Relaxed structures: R-3c LaAlO3(10-14) on Fm-3m SrO(100)

2 cells of LaAlO3(10-14) on 6 of SrO(100), with [20-2-1] along [011]; the film is strained by +2.1% and −3.7% in the plane and +1.0% along its normal. The learned potential PET-MAD placed the film on the substrate, for up to three pairs of terminations. DFT then relaxed up to 6 Å on each side of the interface, with the rest of the substrate held and the rest of the film rigid, and the same atoms of each slab alone.

The strained slab of R-3c LaAlO3(10-14) alone (28 Al, 28 La and 84 O atoms), relaxed in r2SCAN+rVV10:
140
Lattice="7.2816 0 0 0 10.9224 0 0 0 32" pbc="T T F"
O 3.639 1.02 6.862
O 7.275 4.499 6.862
O 3.639 6.481 6.862
O 7.275 9.96 6.862
O 1.788 2.696 7.784
O 5.429 2.821 7.799
O 1.788 8.157 7.784
O 5.429 8.282 7.799
La 1.787 0.045 7.853
La 5.428 0.012 7.859
Al 3.618 2.509 7.935
Al 7.262 3.009 7.934
La 1.787 5.506 7.853
La 5.428 5.473 7.858
Al 3.618 7.971 7.935
Al 7.262 8.47 7.934
O 7.202 1.339 9.062
O 3.55 4.178 9.061
O 7.202 6.8 9.062
O 3.55 9.639 9.061
O 3.678 1.508 9.437
O 0.049 4.01 9.436
O 3.678 6.969 9.437
O 0.05 9.471 9.436
Al 3.621 0.049 10.603
Al 7.261 0.007 10.603
O 1.798 0.16 10.604
La 1.801 2.744 10.613
La 5.442 2.773 10.61
O 5.438 5.355 10.582
Al 3.621 5.51 10.603
Al 7.261 5.468 10.603
O 1.798 5.621 10.604
La 1.801 8.205 10.613
La 5.442 8.234 10.61
O 5.438 10.816 10.581
O 7.157 1.425 11.907
O 3.532 4.09 11.909
O 7.158 6.886 11.907
O 3.532 9.551 11.909
O 3.734 1.352 12.005
O 0.075 4.164 12.005
O 3.734 6.813 12.005
O 0.075 9.626 12.005
La 1.801 0.044 13.304
La 5.442 0.011 13.306
O 1.801 2.589 13.291
Al 3.623 2.757 13.305
Al 7.264 2.756 13.305
O 5.446 2.923 13.316
La 1.801 5.505 13.304
La 5.442 5.472 13.306
O 1.801 8.051 13.291
Al 3.623 8.218 13.305
Al 7.264 8.218 13.305
O 5.446 8.384 13.316
O 3.719 1.341 14.6
O 0.098 4.174 14.601
O 3.719 6.802 14.6
O 0.098 9.636 14.601
O 7.162 1.44 14.704
O 3.503 4.068 14.706
O 7.162 6.902 14.704
O 3.503 9.529 14.706
Al 3.617 0.026 16.001
Al 7.257 0.026 16.001
O 1.798 0.193 16.012
La 1.794 2.741 16.002
La 5.435 2.774 16
O 5.435 5.32 15.986
Al 3.617 5.487 16.001
Al 7.257 5.488 16.001
O 1.798 5.654 16.012
La 1.794 8.202 16.002
La 5.435 8.236 16
O 5.435 10.781 15.986
O 3.732 1.444 17.297
O 0.072 4.072 17.296
O 3.732 6.905 17.297
O 0.072 9.533 17.296
O 7.137 1.337 17.402
O 3.515 4.171 17.4
O 7.137 6.798 17.402
O 3.515 9.632 17.4
La 1.787 0.044 18.696
La 5.428 0.011 18.698
O 1.787 2.589 18.682
Al 3.61 2.757 18.697
Al 7.25 2.756 18.697
O 5.432 2.923 18.708
La 1.787 5.505 18.696
La 5.428 5.472 18.698
O 1.787 8.051 18.682
Al 3.61 8.218 18.697
Al 7.25 8.218 18.697
O 5.432 8.384 18.708
O 7.162 1.346 19.989
O 3.505 4.163 19.989
O 7.162 6.807 19.989
O 3.505 9.624 19.989
O 3.699 1.423 20.08
O 0.073 4.088 20.082
O 3.699 6.884 20.08
O 0.073 9.549 20.082
Al 3.612 0.009 21.392
Al 7.254 0.042 21.392
O 1.795 0.157 21.404
La 1.784 2.74 21.378
La 5.425 2.776 21.373
O 5.435 5.353 21.385
Al 3.612 5.47 21.392
Al 7.254 5.503 21.392
O 1.795 5.618 21.404
La 1.784 8.201 21.378
La 5.425 8.237 21.373
O 5.435 10.814 21.385
O 7.179 1.502 22.554
O 3.55 4.007 22.554
O 7.179 6.964 22.554
O 3.55 9.468 22.554
O 3.685 1.339 22.919
O 0.035 4.171 22.92
O 3.685 6.801 22.919
O 0.035 9.633 22.92
La 1.806 0.049 24.123
La 5.445 0.005 24.126
Al 7.251 2.507 24.056
Al 3.614 3.003 24.057
La 1.806 5.51 24.123
La 5.445 5.466 24.126
Al 7.251 7.968 24.056
Al 3.614 8.465 24.057
O 1.805 2.683 24.207
O 5.445 2.827 24.221
O 1.805 8.144 24.207
O 5.445 8.288 24.221
O 7.232 1.003 25.128
O 3.587 4.504 25.13
O 7.232 6.465 25.128
O 3.587 9.965 25.13
